Relaxed structures from a DFT study of these cases:
- bis(cyclopentadienyl)dimethylhafnium adsorbed on a full inhibitor layer of butanethiol (bound by BuSH + OH* → C4H9S* + H2O; 3.3 per nm²) on amorphous HfO2 with 6.7 OH per nm²
- the reaction [C4H9S]* + HfCp2Me2 → Me* + [C4H9S]Hf(C5H5)2Me (HfCp2Me2 = bis(cyclopentadienyl)dimethylhafnium) at a full inhibitor layer of butanethiol (bound by BuSH + OH* → C4H9S* + H2O; 3.3 per nm²) on amorphous HfO2 with 6.7 OH per nm²
- the reaction O-H* + HfCp2Me2 → O-Hf(C5H5)2Me* + CH4 (HfCp2Me2 = bis(cyclopentadienyl)dimethylhafnium) at a full inhibitor layer of butanethiol (bound by BuSH + OH* → C4H9S* + H2O; 3.3 per nm²) on amorphous HfO2 with 6.7 OH per nm²
- the reaction O-H* + HfCp2Me2 → O-Hf(C5H5)Me2* + CpH (HfCp2Me2 = bis(cyclopentadienyl)dimethylhafnium) at a full inhibitor layer of butanethiol (bound by BuSH + OH* → C4H9S* + H2O; 3.3 per nm²) on amorphous HfO2 with 6.7 OH per nm²
- bis(cyclopentadienyl)dimethylhafnium adsorbed on a full inhibitor layer of butanethiol (bound by BuSH + OH* → C4H9S* + H2O; 3.3 per nm²), less one molecule per cell, on amorphous HfO2 with 6.7 OH per nm²
- the reaction O-H* + HfCp2Me2 → O-Hf(C5H5)2Me* + CH4 (HfCp2Me2 = bis(cyclopentadienyl)dimethylhafnium) at a full inhibitor layer of butanethiol (bound by BuSH + OH* → C4H9S* + H2O; 3.3 per nm²), less one molecule per cell, on amorphous HfO2 with 6.7 OH per nm²
- the reaction O-H* + HfCp2Me2 → O-Hf(C5H5)Me2* + CpH (HfCp2Me2 = bis(cyclopentadienyl)dimethylhafnium) at a full inhibitor layer of butanethiol (bound by BuSH + OH* → C4H9S* + H2O; 3.3 per nm²), less one molecule per cell, on amorphous HfO2 with 6.7 OH per nm²
- the reaction [C4H9S]* + HfCp2Me2 → Me* + [C4H9S]Hf(C5H5)2Me (HfCp2Me2 = bis(cyclopentadienyl)dimethylhafnium) at a full inhibitor layer of butanethiol (bound by BuSH + OH* → C4H9S* + H2O; 3.3 per nm²), less one molecule per cell, on amorphous HfO2 with 6.7 OH per nm²

They can include metastable forms and reference structures, such as a clean host or a free molecule. Learned potentials proposed many of the starting structures, and made any amorphous part.

A slab (C28H62Hf29O59S4), relaxed in r2SCAN+rVV10 with the first 49 atoms held:
182
Lattice="11.0452 0 0 -0.3012 10.8186 0 0 0 32.5" pbc="T T F"
H 3.936 6.808 6
O 4.147 7.473 6.655
H 0.503 1.544 7.021
H 2.618 3.776 7.005
O 1.034 0.885 7.479
O 1.971 3.436 7.627
H 6.892 8.544 7.691
O 1.544 9.102 7.869
O 9.528 8.735 8.066
Hf 3.057 7.979 8.209
H 4.377 10.627 8.22
O 2.018 6.307 8.3
O 4.565 9.685 8.312
O 6.901 8.257 8.61
Hf -0.088 9.996 8.559
O 10.165 4.413 8.75
Hf 2.333 1.742 8.914
O 4.261 1.958 8.916
Hf 1.026 4.792 8.981
H 6.879 6.044 8.958
O 9.872 0.572 9.287
O 6.962 5.309 9.578
O 7.571 2.533 9.751
Hf 8.725 8.243 9.782
O 1.72 0.124 9.932
Hf 5.617 9.168 10.042
O 1.548 3.061 10.13
Hf 8.717 4.309 10.109
O 3.958 7.954 10.117
Hf 5.618 2.347 10.356
O 9.403 6.454 10.389
O 10.53 9.066 10.431
O 5.564 0.263 10.567
Hf 8.797 1.012 10.78
O 7.66 9.826 10.836
O 0.983 5.385 10.872
O 5.046 4.194 10.951
O 6.887 7.56 10.973
O 9.74 2.813 11.216
Hf 6.206 5.764 11.69
O 1.466 8.172 11.661
Hf 0.733 10.249 11.7
Hf -0.152 6.857 11.828
Hf 0.517 3.438 11.92
O 7.726 4.499 11.956
O 4.279 2.079 12.061
O 6.846 1.814 12.203
Hf 3.387 7.977 12.179
O 5.192 9.052 12.168
O 9.977 0.171 12.24
O 1.01 1.498 12.361
O 4.153 6.147 12.366
O 10.281 5.04 12.605
O 2.812 10.186 12.593
Hf 5.149 0.326 12.691
Hf 4.011 3.962 12.757
O 9.378 8.112 12.789
Hf 7.351 8.69 12.766
O 2.034 4.136 13.178
O 6.787 6.859 13.441
Hf 7.371 3.195 13.607
O 5.764 4.4 13.57
O 6.638 10.427 13.59
O 0.426 9.882 13.713
O 0.4 6.878 13.898
Hf 10.724 1.04 13.96
O -0.085 3.115 14.212
O 8.805 1.752 14.262
O 3.014 8.101 14.285
O 4.374 0.316 14.621
O 3.787 2.963 14.577
Hf 10.333 5.13 14.572
Hf 10.113 8.597 14.724
Hf 2.258 10.125 14.728
O 8.319 4.721 14.792
O 7.915 8.67 14.929
O 1.514 1.133 15.035
O 6.441 1.965 15.031
Hf 1.865 3.172 15.087
Hf 7.875 0.25 15.194
Hf 7.524 6.605 15.322
O 9.561 10.527 15.352
Hf 1.865 6.949 15.484
O 9.566 6.811 15.602
O 1.024 4.999 15.671
H 4.977 7.405 15.687
O 0.897 8.635 15.878
Hf 4.643 1.849 16.057
O 5.681 6.981 16.199
H 6.262 3.766 16.7
O 3.264 6.256 16.663
O 2.811 2.742 16.86
O 5.32 3.726 16.904
H 8.07 3.499 17.224
H 10.127 4.872 17.186
S 3.122 10.536 17.205
H 1.189 0.584 17.321
S 6.826 0.807 17.415
H 2.886 3.235 17.737
H 0.484 6.842 17.743
Hf 4.756 5.673 17.789
S 7.436 5.772 17.831
H 10.131 2.284 17.981
H 0.556 3.247 17.989
C 8.303 4.179 18.049
C 1.873 0.194 18.075
C 9.793 4.416 18.122
H 0.952 8.989 18.114
C 10.606 3.163 18.438
H 10.032 10.577 18.386
H 1.32 5.455 18.481
C 1.065 6.504 18.606
H 1.971 7.091 18.725
H 2.115 1.016 18.75
H 9.772 8.124 18.785
C 0.951 9.833 18.796
H 4.168 1.655 18.934
H 9.983 5.176 18.882
H 7.031 9.771 18.88
H 7.932 3.721 18.967
C 6.622 10.772 19.029
C 10.556 10.1 19.224
H 5.568 2.628 19.354
S 3.563 3.955 19.425
O 4.593 6.75 19.389
H 5.59 10.658 19.36
H 0.427 6.641 19.475
H 8.769 0.895 19.591
C 4.533 2.423 19.628
C 9.814 8.83 19.618
H 1.569 9.551 19.656
C 10.762 2.974 19.939
H 8.788 9.043 19.914
C 7.76 0.787 19.999
H 7.345 1.8 20.04
H 10.532 10.816 20.052
H 0.246 2.052 20.181
H 7.539 6.897 20.245
H 9.791 2.949 20.439
H 0.289 3.801 20.366
H 10.296 8.326 20.46
H 6.556 4.421 20.562
H 1.817 5.48 20.673
H 5.684 9.178 20.8
H 2.71 0.654 20.873
H 3.931 9.384 20.913
C 4.445 1.902 21.057
H 5.107 1.036 21.151
C 7.118 6.497 21.153
H 1.739 8.118 21.177
H 2.351 2.313 21.325
C 6.595 5.194 21.315
C 7.838 0.246 21.426
Hf 4.601 6.723 21.387
C 4.809 8.946 21.404
H 7.928 10.044 21.418
C 3.048 1.488 21.5
C 2.199 5.978 21.543
H 4.831 2.671 21.736
H 6.834 0.176 21.845
C 2.161 7.356 21.813
H 9.741 1.136 21.992
C 8.703 1.114 22.331
H 8.34 2.145 22.353
C 6.926 7.192 22.366
H 4.934 9.43 22.376
C 6.084 5.086 22.631
C 2.888 5.338 22.599
H 7.206 8.215 22.561
H 3.073 4.277 22.672
C 3.009 1.07 22.963
H 5.624 4.214 23.068
C 2.805 7.573 23.058
H 3.706 0.251 23.151
H 2.012 0.74 23.261
C 6.296 6.324 23.28
H 8.696 0.738 23.355
H 2.949 8.53 23.535
H 3.291 1.9 23.617
C 3.225 6.327 23.553
H 6.026 6.567 24.295
H 3.742 6.157 24.484

A slab (C27H58Hf29O59S4), relaxed in r2SCAN+rVV10 with the first 49 atoms held:
177
Lattice="11.0452 0 0 -0.3012 10.8186 0 0 0 32.5" pbc="T T F"
H 3.936 6.808 6
O 4.147 7.473 6.655
H 0.503 1.544 7.021
H 2.618 3.776 7.005
O 1.034 0.885 7.479
O 1.971 3.436 7.627
H 6.892 8.544 7.691
O 1.544 9.102 7.869
O 9.528 8.735 8.066
Hf 3.057 7.979 8.209
H 4.377 10.627 8.22
O 2.018 6.307 8.3
O 4.565 9.685 8.312
O 6.901 8.257 8.61
Hf -0.088 9.996 8.559
O 10.165 4.413 8.75
Hf 2.333 1.742 8.914
O 4.261 1.958 8.916
Hf 1.026 4.792 8.981
H 6.879 6.044 8.958
O 9.872 0.572 9.287
O 6.962 5.309 9.578
O 7.571 2.533 9.751
Hf 8.725 8.243 9.782
O 1.72 0.124 9.932
Hf 5.617 9.168 10.042
O 1.548 3.061 10.13
Hf 8.717 4.309 10.109
O 3.958 7.954 10.117
Hf 5.618 2.347 10.356
O 9.403 6.454 10.389
O 10.53 9.066 10.431
O 5.564 0.263 10.567
Hf 8.797 1.012 10.78
O 7.66 9.826 10.836
O 0.983 5.385 10.872
O 5.046 4.194 10.951
O 6.887 7.56 10.973
O 9.74 2.813 11.216
Hf 6.206 5.764 11.69
O 1.466 8.172 11.661
Hf 0.733 10.249 11.7
Hf -0.152 6.857 11.828
Hf 0.517 3.438 11.92
O 7.726 4.499 11.956
O 4.279 2.079 12.061
O 6.846 1.814 12.203
Hf 3.387 7.977 12.179
O 5.192 9.052 12.168
O 9.986 0.171 12.235
O 1.015 1.498 12.361
O 4.15 6.146 12.367
O 10.281 5.038 12.606
O 2.816 10.181 12.594
Hf 5.162 0.329 12.685
Hf 4.008 3.962 12.756
O 9.375 8.115 12.789
Hf 7.35 8.685 12.769
O 2.03 4.134 13.184
O 6.787 6.856 13.44
Hf 7.374 3.201 13.606
O 5.764 4.401 13.562
O 6.64 10.426 13.589
O 0.432 9.878 13.717
O 0.393 6.88 13.896
Hf 10.731 1.038 13.958
O 8.811 1.756 14.245
O -0.083 3.113 14.219
O 3.026 8.095 14.294
O 4.375 0.351 14.6
O 3.788 2.991 14.592
Hf 10.332 5.13 14.575
Hf 10.107 8.593 14.728
Hf 2.275 10.139 14.717
O 8.316 4.718 14.808
O 7.905 8.662 14.938
O 1.521 1.132 15.036
O 6.449 1.978 15.028
Hf 1.861 3.174 15.102
Hf 7.88 0.261 15.186
Hf 7.512 6.599 15.332
O 9.559 10.527 15.343
Hf 1.855 6.964 15.485
O 9.559 6.805 15.596
H 4.928 7.33 15.604
O 1.016 5.005 15.683
O 0.875 8.619 15.898
Hf 4.66 1.867 16.057
O 5.608 6.889 16.133
H 6.285 3.788 16.772
O 3.138 6.328 16.819
O 2.816 2.719 16.869
O 5.333 3.744 16.924
S 3.207 10.498 17.158
H 1.217 0.369 17.312
H 8.336 3.713 17.335
S 6.855 0.824 17.407
H 10.221 5.402 17.52
H 10.551 2.814 17.723
H 2.881 3.203 17.752
Hf 4.708 5.693 17.807
S 7.425 5.896 17.873
C 1.95 0.042 18.051
H 10.206 10.029 18.121
C 8.446 4.404 18.177
H 1.387 8.742 18.23
H 0.806 3.873 18.257
C 9.91 4.776 18.361
C 10.829 3.562 18.482
H 10.378 7.592 18.649
H 2.138 0.89 18.713
H 7.09 9.677 18.71
C 1.151 9.64 18.804
H 4.259 1.684 18.926
C 6.705 10.672 18.946
C 10.691 9.684 19.043
H 8.046 3.908 19.064
H 10.012 5.402 19.253
H 5.691 10.55 19.328
H 8.884 0.755 19.433
H 5.615 2.706 19.379
S 3.545 3.953 19.418
O 4.606 6.78 19.387
C 10.129 8.322 19.422
H 9.04 8.337 19.505
C 4.583 2.46 19.634
H 1.697 9.551 19.745
H 10.452 10.427 19.812
C 7.915 0.601 19.916
H 0.328 2.012 19.904
C 10.798 2.939 19.869
H 7.501 1.602 20.091
H 9.78 2.711 20.188
H 1.609 6.124 20.198
H 10.534 7.96 20.371
H 7.469 6.842 20.469
H 0.185 3.627 20.601
H 6.412 4.398 20.737
H 3.904 9.418 20.739
H 2.865 0.53 20.852
H 5.645 9.17 20.861
C 4.485 1.921 21.056
H 8.171 9.701 21.091
H 5.201 1.097 21.17
H 2.355 2.178 21.172
C 1.965 6.345 21.194
C 6.961 6.469 21.345
H 1.776 8.554 21.333
C 7.814 10.723 21.26
C 3.098 1.423 21.444
Hf 4.43 6.761 21.367
C 4.695 8.98 21.357
C 6.393 5.183 21.478
H 10.083 0.717 21.716
H 4.796 2.707 21.75
C 2.056 7.619 21.784
H 6.85 10.631 21.765
H 2.526 4.337 21.984
C 2.461 5.401 22.135
C 9.089 0.649 22.164
H 4.704 9.495 22.321
H 8.746 1.668 22.358
C 6.673 7.193 22.521
C 5.754 5.113 22.738
H 6.958 8.213 22.722
C 2.986 1.099 22.926
H 9.193 0.144 23.127
H 5.227 4.263 23.142
C 2.605 7.473 23.081
H 3.726 0.352 23.222
H 1.997 0.71 23.179
C 2.822 6.103 23.305
C 5.932 6.359 23.383
H 3.156 1.992 23.535
H 2.82 8.278 23.768
H 3.234 5.662 24.2
H 5.557 6.631 24.358

A slab (C16H46Hf28O59S4), relaxed in r2SCAN+rVV10 with the first 49 atoms held:
153
Lattice="11.0452 0 0 -0.3012 10.8186 0 0 0 30" pbc="T T F"
H 3.936 6.808 6
O 4.147 7.473 6.655
H 0.503 1.544 7.021
H 2.618 3.776 7.005
O 1.034 0.885 7.479
O 1.971 3.436 7.627
H 6.892 8.544 7.691
O 1.544 9.102 7.87
O 9.528 8.735 8.066
Hf 3.057 7.979 8.209
H 4.377 10.627 8.22
O 2.018 6.307 8.3
O 4.565 9.685 8.312
O 6.901 8.257 8.61
Hf -0.088 9.996 8.559
O 10.165 4.413 8.75
Hf 2.333 1.742 8.914
O 4.261 1.958 8.916
Hf 1.026 4.792 8.981
H 6.879 6.044 8.958
O 9.872 0.572 9.287
O 6.962 5.309 9.578
O 7.571 2.533 9.751
Hf 8.725 8.243 9.782
O 1.72 0.124 9.932
Hf 5.617 9.168 10.042
O 1.548 3.061 10.13
Hf 8.717 4.309 10.109
O 3.958 7.954 10.117
Hf 5.618 2.347 10.356
O 9.403 6.454 10.389
O 10.53 9.066 10.431
O 5.564 0.263 10.567
Hf 8.797 1.012 10.78
O 7.66 9.826 10.836
O 0.983 5.385 10.872
O 5.046 4.194 10.951
O 6.887 7.56 10.973
O 9.74 2.813 11.216
Hf 6.206 5.764 11.69
O 1.466 8.172 11.661
Hf 0.733 10.249 11.7
Hf -0.152 6.857 11.828
Hf 0.517 3.438 11.92
O 7.726 4.499 11.956
O 4.279 2.079 12.061
O 6.846 1.814 12.203
Hf 3.387 7.977 12.179
O 5.192 9.052 12.168
O 9.999 0.169 12.224
O 1.032 1.5 12.372
O 4.158 6.144 12.375
O 10.283 5.042 12.592
O 2.832 10.192 12.603
Hf 5.132 0.321 12.709
Hf 3.995 3.945 12.748
O 9.382 8.113 12.793
Hf 7.352 8.682 12.767
O 2.029 4.157 13.17
O 6.789 6.85 13.435
Hf 7.413 3.183 13.594
O 5.757 4.373 13.584
O 6.631 10.415 13.59
O 0.445 9.88 13.72
O 0.411 6.884 13.889
Hf 10.728 1.034 13.957
O 8.821 1.76 14.242
O -0.085 3.119 14.185
O 3.026 8.108 14.295
O 4.384 0.382 14.649
O 3.754 2.932 14.567
Hf 10.347 5.145 14.56
O 8.333 4.743 14.748
Hf 10.124 8.605 14.733
Hf 2.281 10.171 14.745
O 7.917 8.658 14.93
O 1.478 1.134 15.075
O 6.501 1.963 15.052
Hf 1.845 3.165 15.066
Hf 7.862 0.258 15.184
H 5.418 4.328 15.257
Hf 7.555 6.611 15.322
O 9.553 10.525 15.328
Hf 1.863 6.965 15.483
O 9.589 6.808 15.599
H 4.963 7.421 15.582
O 1.008 5.002 15.683
O 0.884 8.618 15.92
Hf 4.761 1.97 16.14
O 5.649 6.979 16.105
O 5.344 4.064 16.202
O 2.806 2.865 16.847
O 3.19 6.29 16.758
H 8.529 3.88 16.905
S 3.197 10.525 17.135
S 6.84 0.513 17.463
H 10.889 2.909 17.607
Hf 4.831 5.578 17.565
H 6.198 8.941 17.558
H 2.534 2.765 17.764
S 7.503 5.86 17.835
H 1.447 0.677 17.938
C 8.454 4.295 17.912
H 10.358 5.302 17.97
H 1.191 9.746 18.126
C 6.295 9.717 18.317
C 1.773 10.66 18.266
H 7.876 3.589 18.506
C 9.817 4.536 18.537
C 10.663 3.271 18.622
S 4.686 3.176 18.766
H 8.367 9.345 18.803
H 5.327 9.798 18.813
H 1.493 4.323 18.925
H 10.087 2.47 19.099
O 4.709 6.487 19.285
C 7.396 9.395 19.31
C 0.905 3.528 19.392
H 1.534 2.637 19.472
H 9.679 4.945 19.543
C 2.511 0.002 19.711
H 6.745 2.413 19.713
H 7.197 8.381 19.678
H 3.049 0.949 19.826
H 2.921 10.026 19.963
H 8.081 0.529 20.121
C 5.922 3.02 20.098
H 5.169 6.481 20.123
H 6.313 4.017 20.324
H 0.555 0.649 20.35
H 0.686 3.847 20.414
C 7.465 10.363 20.484
H 0.578 9.767 20.619
C 1.03 10.764 20.674
H 6.456 10.495 20.892
H 5.011 1.356 21.09
H 9.419 9.758 21.201
C 5.349 2.367 21.344
C 8.406 9.891 21.584
H 4.459 2.915 21.672
H 8.079 8.931 21.993
C 1.738 0.255 22.108
H 7.301 1.869 22.098
H 2.138 1.269 22.185
H 2.216 10.387 22.448
H 8.452 10.606 22.408
C 6.367 2.297 22.477
H 0.894 0.172 22.794
H 6.609 3.312 22.809
H 5.677 0.437 23.348
C 5.867 1.469 23.654
H 4.93 1.872 24.047
H 6.59 1.448 24.47

A slab (C28H62Hf29O59S4), relaxed in r2SCAN+rVV10 with the first 49 atoms held:
182
Lattice="11.0452 0 0 -0.3012 10.8186 0 0 0 32.5" pbc="T T F"
H 3.936 6.808 6
O 4.147 7.473 6.655
H 0.503 1.544 7.021
H 2.618 3.776 7.005
O 1.034 0.885 7.479
O 1.971 3.436 7.627
H 6.892 8.544 7.691
O 1.544 9.102 7.869
O 9.528 8.735 8.066
Hf 3.057 7.979 8.209
H 4.377 10.627 8.22
O 2.018 6.307 8.3
O 4.565 9.685 8.312
O 6.901 8.257 8.61
Hf -0.088 9.996 8.559
O 10.165 4.413 8.75
Hf 2.333 1.742 8.914
O 4.261 1.958 8.916
Hf 1.026 4.792 8.981
H 6.879 6.044 8.958
O 9.872 0.572 9.287
O 6.962 5.309 9.578
O 7.571 2.533 9.751
Hf 8.725 8.243 9.782
O 1.72 0.124 9.932
Hf 5.617 9.168 10.042
O 1.548 3.061 10.13
Hf 8.717 4.309 10.109
O 3.958 7.954 10.117
Hf 5.618 2.347 10.356
O 9.403 6.454 10.389
O 10.53 9.066 10.431
O 5.564 0.263 10.567
Hf 8.797 1.012 10.78
O 7.66 9.826 10.836
O 0.983 5.385 10.872
O 5.046 4.194 10.951
O 6.887 7.56 10.973
O 9.74 2.813 11.216
Hf 6.206 5.764 11.69
O 1.466 8.172 11.661
Hf 0.733 10.249 11.7
Hf -0.152 6.857 11.828
Hf 0.517 3.438 11.92
O 7.726 4.499 11.956
O 4.279 2.079 12.061
O 6.846 1.814 12.203
Hf 3.387 7.977 12.179
O 5.192 9.052 12.168
O 10.001 0.165 12.225
O 1.032 1.5 12.372
O 4.156 6.142 12.37
O 10.283 5.043 12.599
O 2.831 10.186 12.599
Hf 5.141 0.328 12.707
Hf 3.997 3.95 12.749
O 9.383 8.104 12.794
Hf 7.353 8.677 12.762
O 2.028 4.154 13.164
O 6.774 6.856 13.445
Hf 7.402 3.186 13.605
O 5.753 4.384 13.595
O 6.639 10.416 13.569
O 0.447 9.87 13.72
O 0.416 6.883 13.9
Hf 10.733 1.03 13.956
O 8.822 1.753 14.232
O -0.086 3.117 14.192
O 3.032 8.099 14.297
O 4.371 0.387 14.635
O 3.754 2.951 14.572
Hf 10.346 5.148 14.565
Hf 10.137 8.593 14.734
Hf 2.29 10.16 14.733
O 8.329 4.746 14.762
O 7.924 8.669 14.924
O 6.472 1.963 15.017
O 1.487 1.122 15.063
Hf 1.843 3.158 15.059
Hf 7.882 0.239 15.155
H 5.387 4.34 15.327
Hf 7.551 6.62 15.33
O 9.567 10.521 15.334
Hf 1.897 6.953 15.505
O 9.581 6.808 15.607
O 1.026 5.005 15.68
H 4.976 7.464 15.708
O 0.89 8.589 15.93
Hf 4.733 1.952 16.14
O 5.678 7.017 16.203
O 5.32 4.063 16.268
O 2.757 2.818 16.846
O 3.24 6.311 16.811
S 3.215 10.473 17.128
S 6.774 0.663 17.336
H 9.364 4.456 17.346
H 7.829 3.575 17.426
H 1.353 0.511 17.747
Hf 4.877 5.576 17.656
H 2.57 2.729 17.787
S 7.54 5.921 17.848
C 8.441 4.33 17.925
H 0.434 4.543 18.129
H 1.256 9.629 18.155
C 1.742 10.606 18.194
H 8.244 9.133 18.266
H 5.796 9.387 18.293
H 2.049 5.053 18.493
C 6.417 10.218 18.632
S 4.622 3.083 18.773
H 8.549 1.869 18.947
C 1.057 4.934 18.944
H 0.397 7.118 18.866
H 10.216 2.391 19.012
C 7.811 9.778 19.041
H 8.468 10.648 19.127
C 8.753 3.95 19.359
C 9.239 2.514 19.498
C 0.542 6.232 19.471
O 4.677 6.153 19.533
H 5.902 10.694 19.47
C 2.406 0.161 19.617
H 2.757 1.198 19.649
H 6.594 2.241 19.835
H 9.47 4.654 19.782
H 7.843 4.066 19.948
H 2.946 10.362 19.945
H 0.344 0.439 20.144
H 1.389 3.011 20.124
C 1.066 4.043 20.137
H 9.736 8.192 20.147
C 5.681 2.707 20.212
H 7.195 8.118 20.233
C 7.768 9.038 20.366
H 4.881 9.1 20.521
H 0.709 9.705 20.599
C 0.933 10.775 20.562
H 5.964 3.661 20.668
H 4.674 0.888 20.796
C 0.293 6.094 20.789
H 7.718 6.197 20.891
C 9.149 8.725 20.897
C 9.31 2.076 20.955
H 9.424 0.994 21.055
H 7.221 9.644 21.095
C 0.611 4.734 21.2
H 9.679 9.643 21.152
C 5.017 1.819 21.253
Hf 4.933 6.468 21.425
H 8.396 2.358 21.479
H 10.143 2.55 21.473
H -0.096 6.853 21.451
C 4.641 8.669 21.495
H 4.118 2.316 21.632
H 3.594 8.906 21.716
C 7.097 6.075 21.783
H 9.101 8.103 21.791
H 3.019 4.137 21.945
C 1.492 0.477 21.968
H 1.674 1.556 21.965
H 6.683 0.736 22.083
H 0.505 4.364 22.211
H 7.328 5.098 22.219
H 5.253 9.169 22.252
H 2.372 0.001 22.406
C 5.948 1.477 22.416
H 2.043 6.582 22.464
H 7.425 6.82 22.521
H 0.642 0.288 22.628
C 3.471 4.872 22.591
H 6.533 2.359 22.702
C 2.952 6.164 22.864
H 5.347 3.891 23.269
C 4.693 4.747 23.287
H 4.597 0.077 23.365
C 5.191 0.953 23.629
C 3.85 6.818 23.74
H 4.506 1.712 24.018
C 4.923 5.944 23.997
H 3.742 7.823 24.117
H 5.87 0.669 24.435
H 5.791 6.162 24.6

A slab (C23H56Hf29O59S4), relaxed in r2SCAN+rVV10 with the first 49 atoms held:
171
Lattice="11.0452 0 0 -0.3012 10.8186 0 0 0 32.5" pbc="T T F"
H 3.936 6.808 6
O 4.147 7.473 6.655
H 0.503 1.544 7.021
H 2.618 3.776 7.005
O 1.034 0.885 7.479
O 1.971 3.436 7.627
H 6.892 8.544 7.691
O 1.544 9.102 7.869
O 9.528 8.735 8.066
Hf 3.057 7.979 8.209
H 4.377 10.627 8.22
O 2.018 6.307 8.3
O 4.565 9.685 8.312
O 6.901 8.257 8.61
Hf -0.088 9.996 8.559
O 10.165 4.413 8.75
Hf 2.333 1.742 8.914
O 4.261 1.958 8.916
Hf 1.026 4.792 8.981
H 6.879 6.044 8.958
O 9.872 0.572 9.287
O 6.962 5.309 9.578
O 7.571 2.533 9.751
Hf 8.725 8.243 9.782
O 1.72 0.124 9.932
Hf 5.617 9.168 10.042
O 1.548 3.061 10.13
Hf 8.717 4.309 10.109
O 3.958 7.954 10.117
Hf 5.618 2.347 10.356
O 9.403 6.454 10.389
O 10.53 9.066 10.431
O 5.564 0.263 10.567
Hf 8.797 1.012 10.78
O 7.66 9.826 10.836
O 0.983 5.385 10.872
O 5.046 4.194 10.951
O 6.887 7.56 10.973
O 9.74 2.813 11.216
Hf 6.206 5.764 11.69
O 1.466 8.172 11.661
Hf 0.733 10.249 11.7
Hf -0.152 6.857 11.828
Hf 0.517 3.438 11.92
O 7.726 4.499 11.956
O 4.279 2.079 12.061
O 6.846 1.814 12.203
Hf 3.387 7.977 12.179
O 5.192 9.052 12.168
O 9.998 0.165 12.225
O 1.029 1.5 12.369
O 4.157 6.144 12.377
O 10.28 5.042 12.595
O 2.832 10.193 12.6
Hf 5.133 0.323 12.71
Hf 3.995 3.947 12.749
O 9.385 8.109 12.793
Hf 7.354 8.683 12.762
O 2.028 4.161 13.168
O 6.783 6.856 13.434
Hf 7.409 3.179 13.603
O 5.756 4.374 13.588
O 6.633 10.416 13.583
O 0.448 9.876 13.722
O 0.416 6.878 13.887
Hf 10.726 1.03 13.955
O 8.817 1.75 14.24
O 10.957 3.116 14.182
O 3.03 8.112 14.293
O 3.753 2.941 14.57
Hf 10.34 5.14 14.563
O 4.379 0.378 14.65
Hf 10.131 8.603 14.732
Hf 2.288 10.168 14.746
O 8.33 4.738 14.771
O 7.926 8.668 14.92
O 6.49 1.953 15.045
O 1.481 1.131 15.063
Hf 1.84 3.163 15.059
Hf 7.865 0.241 15.18
H 5.421 4.322 15.263
Hf 7.562 6.621 15.318
O 9.56 10.524 15.336
Hf 1.87 6.954 15.471
O 9.591 6.809 15.595
H 4.965 7.433 15.569
O 1.003 4.999 15.688
O 0.889 8.599 15.925
Hf 4.747 1.967 16.146
O 5.658 7.023 16.107
O 5.355 4.063 16.211
O 3.229 6.278 16.721
O 2.764 2.862 16.846
S 3.133 10.549 17.172
S 6.773 0.559 17.416
H 9.431 4.648 17.492
H 1.235 0.624 17.609
Hf 4.878 5.601 17.556
H 7.955 3.686 17.713
H 2.555 2.717 17.774
S 7.514 6.044 17.85
H 5.922 9.093 17.984
C 8.524 4.537 18.098
H 1.109 9.769 18.106
C 1.592 10.747 18.138
H 1.742 4.978 18.405
H 8.294 9.217 18.619
C 6.275 9.955 18.553
S 4.654 3.159 18.734
H 1.028 7.49 18.986
H 5.472 10.243 19.233
C 7.557 9.65 19.307
H 8.847 2.21 19.372
H 10.464 2.89 19.398
C 1.473 5.342 19.386
O 4.599 6.335 19.353
C 2.144 0.357 19.574
H 2.355 1.432 19.625
C 8.883 4.354 19.563
C 1.096 6.673 19.692
H 7.995 10.58 19.69
H 6.709 2.454 19.75
C 9.469 2.975 19.853
H 9.585 5.135 19.875
H 2.749 10.688 19.941
H 0.057 0.443 20.122
C 5.755 2.816 20.142
H 6.733 7.827 20.105
H 7.981 4.491 20.165
H 9.215 7.683 20.364
C 7.305 8.688 20.464
H 0.538 9.731 20.46
C 0.686 10.817 20.497
H 4.969 0.861 20.572
C 1.47 4.605 20.593
H 1.752 3.567 20.7
H 5.929 3.765 20.654
Hf 3.327 6.307 20.791
H 3.469 9.114 20.925
C 5.145 1.805 21.098
C 0.841 6.749 21.084
C 8.604 8.214 21.098
H 6.679 9.191 21.21
H 4.157 2.158 21.413
C 9.546 2.712 21.351
H 9.191 9.058 21.474
H 9.868 1.694 21.572
C 1.069 5.47 21.638
H 0.538 7.632 21.625
C 3.569 8.318 21.671
H 8.566 2.857 21.811
H 10.242 3.4 21.833
C 1.249 0.435 21.931
H 8.422 7.533 21.932
H 6.957 1.087 22.009
H 1.334 1.523 22.003
H 4.61 8.341 22.021
H 2.184 0.005 22.298
C 6.017 1.556 22.323
H 4.083 4.051 22.434
C 4.232 5.134 22.439
H 5.313 5.322 22.479
H 2.926 8.568 22.519
H 0.448 0.124 22.605
H 0.991 5.207 22.683
H 6.286 2.518 22.774
H 4.72 10.544 22.922
C 5.319 0.682 23.356
H 3.81 5.508 23.381
H 4.414 1.172 23.725
H 5.963 0.48 24.213
